Relaxed structures: amorphous Sn37Zn30In19Mg14 oxide

A learned potential made each cell by melting and quenching, and DFT then relaxed it at 0 K.

A cell of the glass, with its volume free (In8Mg6O60Sn15Zn12), relaxed in r2SCAN+rVV10:
101
Lattice="10.7724 0 0 0 10.7724 0 0 0 10.7724" pbc="T T T"
O 0.739 7.105 0.069
Sn 7.645 4.274 0.349
O 8.671 2.42 0.472
Sn 4.389 3.562 0.532
O 6.734 10.493 0.516
O 3.85 0.22 0.6
Zn 2.653 6.488 0.646
O 9.183 5.533 0.948
In 5.921 6.83 0.925
O 4.394 8.314 0.935
O 9.535 9.856 0.868
O 2.672 2.485 1.097
Sn 0.518 8.797 1.16
In 0.835 3.532 1.344
O 4.149 5.395 1.365
Sn 9.807 0.965 1.543
O 7.55 8.109 1.607
O 1.099 10.682 1.786
O 6.86 5.132 2.075
O 5.086 2.697 2.237
O 2.093 7.756 2.154
Mg 3.869 1.164 2.335
Mg 8.527 6.585 2.452
Sn 6.945 9.859 2.492
O 8.019 0.795 2.654
O 1.435 4.995 2.694
O 10.739 2.269 2.764
O 10.295 7.734 2.775
Sn 3.849 8.565 2.911
O 5.052 10.293 2.983
In 6.82 2.466 3.252
Zn 4.917 5.315 3.258
O 5.377 7.31 3.265
Zn 1.261 0.258 3.728
Sn 1.15 6.685 3.815
O 2.665 1.608 3.869
O 8.48 3.31 3.984
O 2.656 9.702 4.054
O 10.203 10.567 4.094
In 1.826 3.49 4.275
O 7.464 9.234 4.312
Zn 9.614 1.753 4.54
O 3.669 4.412 4.458
O 8.372 6.813 4.456
Sn 9.412 8.74 4.535
O 2.978 7.173 4.558
Zn 8.095 4.943 4.839
O 5.662 2.072 4.985
O 6.118 5.2 4.997
Zn 3.995 1.084 5.202
O 0.745 5.17 5.182
In 6.345 7.431 5.225
O 0.371 7.97 5.263
O 0.422 2.507 5.628
Sn 4.936 3.77 5.84
Sn 2.848 8.762 5.836
O 8.313 1.086 5.893
O 4.896 8.799 5.98
O 3.104 10.714 6.481
O 8.667 4.394 6.64
O 8.918 8.85 6.603
O 3.476 2.647 6.686
Sn 10.638 4.303 6.723
Zn 7.685 2.626 6.84
In 1.596 1.392 7.221
Sn 9.096 0.072 7.388
O 6.459 6.798 7.378
O 1.956 8.03 7.405
In 10.693 7.998 7.447
Zn 4.84 10.166 7.413
O 0.247 10.513 7.429
O 6.067 3.513 7.511
O 0.221 5.901 8.02
O 0.784 3.231 8.116
Zn 7.16 5.096 8.186
Zn 7.575 8.17 8.169
O 8.756 1.849 8.437
Mg 4.352 2.25 8.483
O 5.497 0.583 8.819
Zn 4.991 6.98 8.84
O 4.155 8.939 8.78
O 2.702 1.171 8.942
O 8.009 10.08 8.862
Mg 2.09 4.721 9.005
O 9.263 7.694 9.224
O 8.753 4.495 9.338
Zn 2.396 8.235 9.267
Mg 10.084 2.893 9.512
O 3.68 3.742 9.504
O 3.172 6.427 9.491
In 7.29 1.231 9.854
O 6.372 8.194 9.895
Sn 10.092 5.98 9.958
O 6.359 5.539 10.079
O 0.622 4.448 10.341
O 1.45 9.554 10.264
Sn 5.055 9.778 10.341
O 6.185 2.909 10.527
Mg 8.147 8.964 10.57
Sn 2.016 0.69 10.701
O 0.241 1.654 10.747

A cell of the glass, with its volume free (In8Mg5O59Sn15Zn12), relaxed in r2SCAN+rVV10:
99
Lattice="10.7186 0 0 0 10.7186 0 0 0 10.7186" pbc="T T T"
Zn 8.477 1.209 0.294
O 1.454 1.466 0.412
Sn 9.95 8.551 0.49
O 3.075 7.05 0.603
O 4.621 4.154 0.723
Zn 9.281 5.511 0.68
Sn 5.228 10.588 0.665
Zn 6.922 8.119 0.975
O 3.16 10.017 1.195
O 6.385 6.232 1.283
Sn 0.799 3.022 1.435
O 7.195 3.459 1.366
O 9.133 10.183 1.367
O 9.665 2.085 1.651
O 4.722 1.435 1.836
In 4.334 6.019 1.911
O 0.602 8.26 1.939
O 10.361 4.606 2.025
O 8.984 7.066 1.977
Sn 2.554 8.37 2.136
O 6.288 9.621 2.188
Zn 2.85 0.949 2.43
Sn 5.474 3.15 2.368
O 2.293 2.898 2.7
Zn 8.682 3.514 2.816
Sn 9.76 0.45 2.949
O 1.033 0.36 3.113
O 2.191 6.169 3.115
In 0.07 6.458 3.068
O 4.316 7.826 3.078
Zn 7.521 6.486 3.189
O 4.591 4.646 3.402
O 7.923 4.836 3.933
Sn 5.473 9.315 3.994
O 3.956 0.141 4.112
O 9.152 1.981 4.137
O 6.187 2.604 4.125
In 2.623 4.305 4.168
O 2.088 8.687 4.169
O 7.005 7.881 4.512
O 9.819 9.851 4.517
O 0.493 4.175 4.786
Zn 3.181 7.275 4.888
Sn 1.113 10.186 4.935
O 10.531 6.855 5.083
O 6.453 10.69 5.093
Sn 5.031 1.461 5.285
Mg 7.002 3.985 5.427
O 3.527 3.051 5.641
O 1.071 1.365 5.662
Sn 10.155 2.665 5.715
O 4.64 8.365 5.707
O 2.588 5.722 5.94
In 9.403 8.364 6.024
O 5.719 5.378 6.121
Sn 0.555 5.463 6.372
Sn 6.359 7.227 6.35
O 8.895 4.074 6.537
Zn 7.595 0.239 6.592
O 0.568 9.397 6.726
O 6.162 2.449 6.757
O 3.884 0.738 6.894
O 9.137 1.422 6.952
O 8.221 6.93 6.992
Sn 2.378 2.098 7.054
O 0.826 3.541 7.346
In 4.132 4.876 7.296
Zn 4.437 9.547 7.408
O 8.616 9.565 7.634
O 0.175 6.677 7.888
O 6.117 10.652 7.884
O 5.764 8.019 8.051
Zn 1.297 8.329 8.234
In 10.224 0.068 8.251
In 8.375 3.125 8.313
O 1.441 0.999 8.44
O 3.691 3.083 8.386
Sn 5.315 1.637 8.512
O 3.02 8.965 8.695
O 2.85 5.823 8.771
Mg 8.978 6.763 8.834
Mg 7 9.366 9.095
O 5.28 5.498 9.194
O 6.586 2.961 9.362
O 9.574 1.877 9.507
Zn 0.723 2.5 9.484
In 4.246 7.407 9.505
O 8.353 5.002 9.738
Zn 1.231 5.956 9.723
O 0.369 9.482 9.752
O 4.161 0.76 9.874
Mg 3.335 4.213 9.984
Mg 2.297 10.671 10.04
O 8.241 8.187 10.16
O 6.931 0.362 10.405
O 10.427 6.74 10.404
O 1.384 4.093 10.467
Sn 6.482 4.659 10.534
O 5.484 8.783 10.495

A cell of the glass, with its volume free (In8Mg6O60Sn15Zn12), relaxed in r2SCAN+rVV10:
101
Lattice="10.7217 0 0 0 10.7217 0 0 0 10.7217" pbc="T T T"
Zn 2.583 8.044 0.055
O 4.294 9.402 0.14
Zn 10.555 0.902 0.324
O 4.502 1.334 0.327
Mg 1.534 3.394 0.577
Sn 5.501 7.896 0.718
O 7.136 0.905 0.757
O 5.51 3.654 0.764
Sn 10.181 6.513 0.999
Sn 3.087 0.169 1.153
O 10.5 2.665 1.293
O 6.292 6.091 1.38
O 3.773 6.939 1.423
O 2.147 9.196 1.521
Zn 8.778 3.539 1.613
In 8.05 9.864 1.679
Sn 4.451 5.056 1.832
Zn 0.285 9.249 1.919
O 9.911 0.088 1.975
O 2.692 4.181 2.014
Sn 6.015 1.832 2.105
O 9.195 8.003 2.124
O 9.086 5.318 2.376
O 0.868 6.604 2.456
O 6.501 8.483 2.463
O 4.551 0.102 2.704
O 2.079 1.06 2.825
Zn 7.489 6.676 2.83
O 7.618 2.813 2.974
In 0.139 1.777 3.142
Mg 2.467 7.858 3.088
O 4.691 2.561 3.36
Zn 1.701 5.027 3.421
O 7.152 0.235 3.454
O 5.099 5.437 3.691
O 0.971 9.002 3.803
Zn 10.332 7.617 3.867
O 0.345 3.735 3.985
O 4.116 8.506 4.031
Sn 5.804 9.589 4.036
Sn 3.437 1.069 4.311
Sn 9.414 4.77 4.351
O 2.675 6.3 4.595
Mg 7.815 1.682 4.691
O 7.799 5.97 4.662
O 9.975 1.116 4.888
In 4.64 3.869 4.994
Sn 4.636 6.915 5.115
O 9.222 8.792 5.107
O 2.922 2.767 5.263
O 10.344 6.25 5.34
O 5.054 0.264 5.352
O 6.428 8.109 5.385
In 0.331 9.896 5.519
O 8.719 3.375 5.613
O 2.429 10.695 5.787
O 6.142 2.69 5.925
Sn 8.308 7.372 6.116
Zn 1.476 6.312 6.236
O 5.327 5.411 6.33
O 1.332 8.304 6.708
O 7.802 0.843 6.795
Sn 9.853 2.033 6.754
O 4.075 7.717 6.88
In 7.039 4.203 7.021
Sn 5.678 1.081 7.121
Mg 2.492 3.137 7.108
Sn 3.162 9.434 7.233
O 10.533 0.164 7.305
O 2.671 5.061 7.276
O 8.077 5.876 7.583
O 0.783 2.562 7.78
O 3.976 2.103 7.867
O 8.796 8.377 7.904
Zn 8.767 10.268 7.929
O 4.931 10.163 8.036
O 0.143 6.013 8.088
O 8.83 3.217 8.155
In 4.337 6.089 8.241
In 0.568 8.074 8.635
Zn 1.251 0.853 8.703
O 5.724 4.348 8.812
O 2.027 9.807 8.842
O 6.224 1.583 9.036
Sn 9.456 4.993 9.062
Zn 1.748 5.244 9.1
O 2.614 7.015 9.228
Zn 7.615 7.769 9.304
O 9.349 0.431 9.643
O 5.773 6.91 9.618
Sn 4.582 2.862 9.671
In 8.061 1.982 9.836
O 2.912 3.892 9.945
Mg 5.635 10.564 9.988
O 8.623 6.39 10.305
Mg 6.707 5.171 10.425
O 8.218 3.901 10.509
O 0.246 4.931 10.545
O 7.019 9.11 10.605
O 1.72 1.224 10.694
O 0.254 8.073 10.672

A cell of the glass, with its volume free (In8Mg6O61Sn15Zn13), relaxed in r2SCAN+rVV10:
103
Lattice="10.7838 0 0 0 10.7838 0 0 0 10.7838" pbc="T T T"
O 3.719 5.061 0.044
Mg 2.477 3.556 0.231
Zn 2.344 6.491 0.231
O 5.912 1.314 0.358
Mg 7.317 8.016 0.493
O 8.79 2.098 0.697
Sn 5.482 5.479 0.663
In 1.915 9.553 0.735
Zn 5.084 10.425 0.681
O 0.887 2.63 0.755
In 10.08 7.081 0.837
O 8.759 5.303 1.329
O 3.305 7.813 1.398
O 0.129 0.356 1.722
O 8.742 8.396 1.711
Mg 6.164 2.576 1.833
O 0.935 5.845 1.854
O 2.924 0.3 1.998
O 6.455 6.746 1.962
O 2.884 3.226 2.243
O 0.654 8.558 2.165
O 5.445 4.406 2.433
O 5.447 9.54 2.368
Sn 1.495 1.729 2.478
Zn 9.059 2.085 2.687
Zn 4.91 7.722 2.795
In 9.832 9.638 2.897
Sn 7.532 5.285 2.999
O 7.563 3.254 3.22
In 2.083 7.486 3.154
O 5.299 1.639 3.3
O 10.717 2.885 3.438
Sn 0.284 4.873 3.439
Sn 4.319 10.729 3.48
O 8.705 0.435 3.575
Sn 3.786 4.293 3.627
O 3.776 6.31 3.723
O 9.262 5.461 4.03
O 3.062 9.146 4.106
O 1.764 1.175 4.427
O 1.91 4.257 4.544
Zn 6.458 2.418 4.712
O 0.793 6.629 4.657
O 6.677 5.977 4.799
O 8.768 8.55 4.822
O 0.216 9.635 4.954
O 4.71 3.557 5.297
O 5.628 8.73 5.261
O 4.075 0.284 5.49
In 8.662 10.606 5.532
Sn 2.084 10.225 5.559
In 0.776 2.348 5.841
Zn 8.805 4.976 5.839
O 6.935 0.987 5.908
Sn 7.242 7.714 5.892
Sn 10.534 7.852 5.918
Zn 2.053 5.479 6.079
Zn 4.004 7.847 6.112
O 7.342 3.776 6.328
O 10.196 3.808 6.527
Sn 5.678 4.974 6.493
O 2.086 8.421 6.537
O 9.85 1.113 6.6
O 3.87 5.968 6.633
O 8.948 6.746 6.672
Sn 5.64 10.508 6.727
Zn 3.722 2.569 6.927
O 1.808 0.651 7.16
O 2.035 3.57 7.168
O 7.511 9.434 7.155
O 0.719 6.173 7.391
O 6.497 6.56 7.462
In 8.631 2.57 7.612
O 4.586 9.091 7.633
O 10.423 8.94 7.692
O 4.681 1.134 7.93
Zn 0.08 0.125 8.079
O 4.905 3.982 8.123
Sn 0.295 4.309 8.356
In 1.389 7.876 8.474
Zn 8.124 6.229 8.594
Mg 3.4 5.204 8.717
Mg 8.699 9.094 8.8
O 7.208 1.871 8.85
O 10.519 2.368 8.885
O 9.051 4.549 8.947
Mg 2.935 0.63 9.022
O 3.269 7.159 9.141
Sn 4.831 8.39 9.448
Sn 5.41 2.479 9.467
O 1.591 4.875 9.699
O 9.271 10.734 9.677
O 1.201 0.051 9.869
O 3.481 2.322 9.909
O 8.733 7.473 9.898
O 5.961 6.896 10.156
O 6.486 9.478 10.154
O 3.671 9.877 10.208
Zn 7.576 0.605 10.339
O 0.925 7.822 10.46
Sn 10.507 1.273 10.658
Zn 8.502 3.913 10.748
O 6.442 3.868 10.765

A cell of the glass, with its volume free (In8Mg6O60Sn15Zn12), relaxed in r2SCAN+rVV10:
101
Lattice="10.7907 0 0 0 10.7907 0 0 0 10.7907" pbc="T T T"
Mg 4.216 3.903 0.067
Sn 8.955 8.851 0.289
O 4.238 10.773 0.309
O 0.869 5.206 0.463
O 2.716 2.646 0.726
Sn 5.677 9.332 0.67
In 1.217 7.24 0.795
O 5.78 2.951 1.024
Zn 10.073 1.106 1.071
O 7.718 5.188 1.124
Sn 2.641 0.705 1.43
O 10.004 7.421 1.436
O 7.268 8.263 1.431
Mg 0.991 3.428 1.542
O 4.39 5.222 1.575
Zn 9.329 5.671 1.913
O 6.404 10.767 1.896
O 9.525 9.898 1.984
O 8.516 1.676 2.075
O 0.836 1.4 2.222
Mg 6.223 4.759 2.224
O 4.734 8.267 2.152
O 2.074 9.821 2.483
O 10.197 4.105 2.676
O 2.071 6.981 2.728
In 5.744 1.878 2.806
O 3.767 1.264 3.039
Sn 8.048 10.754 3.112
Sn 3.428 5.445 3.223
Mg 9.852 8.279 3.249
O 1.902 4.129 3.388
Sn 6.352 7.97 3.401
Sn 3.215 8.561 3.493
O 7.026 3.561 3.624
Zn 0.577 0.096 3.743
In 8.919 2.757 3.808
O 6.488 6.073 3.815
O 9.607 6.433 3.955
O 4.554 3.944 4.15
O 8.027 8.865 4.116
O 6.703 0.845 4.31
Sn 0.261 5.059 4.294
O 9.42 0.755 4.534
In 3.008 2.496 4.516
O 3.932 6.827 4.556
O 5.133 9.052 4.635
O 10.74 9.277 4.662
O 1.597 1.02 5.186
O 10.156 3.562 5.345
Sn 6.235 4.373 5.361
O 2.648 8.966 5.419
O 1.199 6.233 5.541
Zn 8.589 6.871 5.581
Zn 0.754 8.093 5.969
In 9.184 10.04 6.084
Zn 6.32 1.056 6.179
O 4.327 1.573 6.19
O 2.235 3.585 6.192
O 7.184 2.806 6.318
O 7.723 5.383 6.321
Sn 4.347 8.043 6.258
In 0.535 2.184 6.6
In 2.836 10.747 6.617
O 9.554 8.046 6.779
O 4.88 4.52 6.91
Zn 8.692 3.844 6.958
O 7.293 10.342 7.023
Mg 2.065 5.369 7.059
O 6.078 7.51 7.168
O 3.398 6.785 7.522
O 10.201 0.501 7.601
Sn 3.702 2.982 7.589
O 1.472 9.256 7.708
O 4.358 9.675 7.653
O 2.129 1.479 7.924
O 10.206 3.284 7.993
Zn 5.159 6.047 8.243
O 0.617 6.164 8.286
Sn 6.524 9.101 8.418
Mg 9.615 7.156 8.548
Zn 1.988 7.509 8.679
O 2.332 4.104 8.838
Sn 0.353 10.191 9.085
Zn 9.378 1.814 9.188
O 4.482 2.429 9.31
O 9.128 5.359 9.34
O 8.073 8.161 9.376
Sn 0.292 4.522 9.451
O 7.692 2.662 9.563
Zn 3.501 9.584 9.601
Zn 1.989 2.121 9.78
O 5.63 5.044 9.751
O 5.203 8.336 9.792
O 10.619 8.405 9.884
O 6.766 10.445 9.984
Sn 7.483 4.565 10.105
O 1.774 0.115 10.3
O 9.587 0.06 10.251
In 6.045 1.529 10.315
O 2.582 8.054 10.376
O 0.052 2.701 10.478

A cell of the glass, with its volume free (In6Mg6O57Sn15Zn12), relaxed in r2SCAN+rVV10:
96
Lattice="10.5505 0 0 0 10.5505 0 0 0 10.5505" pbc="T T T"
O 2.294 1.217 0.151
In 6.497 3.122 0.164
Zn 9.716 5.47 0.453
O 7.941 4.717 0.678
Mg 1.709 7.358 0.664
O 10.24 7.298 0.755
Sn 4.769 8.003 0.788
O 9.758 9.894 0.814
Zn 3.507 4.89 0.912
Sn 3.804 0.198 1.043
Sn 1.198 2.812 1.207
O 2.945 8.902 1.207
O 7.887 2.083 1.306
In 7.472 0.111 1.387
O 5.528 9.715 1.697
O 5.367 4.244 1.823
Sn 6.793 5.821 1.848
O 0.005 4.326 1.921
O 2.575 6.213 2.06
O 7.779 7.594 2.196
Zn 8.844 3.42 2.317
O 2.7 3.467 2.442
Sn 9.611 8.407 2.355
O 5.271 7.024 2.476
O 0.668 1.482 2.635
O 3.7 1.08 2.803
O 8.493 10.073 3.103
Zn 1.289 5.179 3.219
Sn 4.521 3.101 3.306
O 0.506 9.406 3.426
O 6.15 1.986 3.52
O 7.726 4.914 3.48
O 10.457 6.881 3.598
Mg 3.868 6.531 3.725
Zn 6.563 8.144 3.768
Sn 9.995 0.58 4.041
Mg 2.087 1.837 3.974
Zn 5.051 0.468 4.109
O 9.265 2.497 4.222
O 3.288 8.558 4.425
Zn 7.427 2.994 4.474
O 4.332 4.66 4.527
Zn 8.803 6.173 4.59
Sn 1.375 8.003 4.584
O 2.199 6.156 4.846
O 1.465 3.587 4.903
O 8.06 7.889 5.026
O 5.929 9.655 5.003
O 3.837 2.008 5.08
O 5.4 6.957 5.075
O 1.175 0.709 5.417
Zn 10.23 3.536 5.624
O 9.221 10.426 5.763
Mg 5.809 5.268 5.911
Sn 2.776 4.602 6.04
Sn 4.567 8.461 6.037
O 6.967 3.684 6.139
O 9.479 5.347 6.194
O 0.835 8.275 6.442
Sn 7.727 9.237 6.439
In 2.9 1.125 6.677
Mg 0.246 10.111 6.818
O 3.165 9.648 7.114
O 4.395 4.446 7.207
Zn 5.88 2.666 7.291
O 7.316 0.483 7.454
O 9.835 2.944 7.454
O 1.522 5.178 7.529
In 10.541 6.698 7.523
O 3.861 7.075 7.458
O 5.964 8.841 7.515
O 6.634 5.856 7.722
In 8.221 4.506 7.784
O 8.895 8.097 7.797
O 4.652 1.374 7.936
O 2.199 2.532 7.967
Zn 8.803 1.471 8.257
O 10.196 0.059 8.607
Sn 2.89 8.348 8.644
Sn 0.729 3.678 8.729
O 7.306 2.847 8.798
Sn 4.99 5.817 8.801
Sn 5.868 10.502 8.793
O 9.889 5.243 9.063
O 1.073 8.007 9.242
Mg 3.587 2.532 9.408
In 9.286 8.876 9.627
O 4.33 9.427 9.692
O 4.746 4.135 9.874
O 3.489 6.833 10.037
O 7.339 9.855 10.011
O 10.441 2.472 10.217
Zn 0.423 0.537 10.314
O 2.074 3.995 10.312
O 5.138 1.359 10.499
O 6.051 6.7 10.488
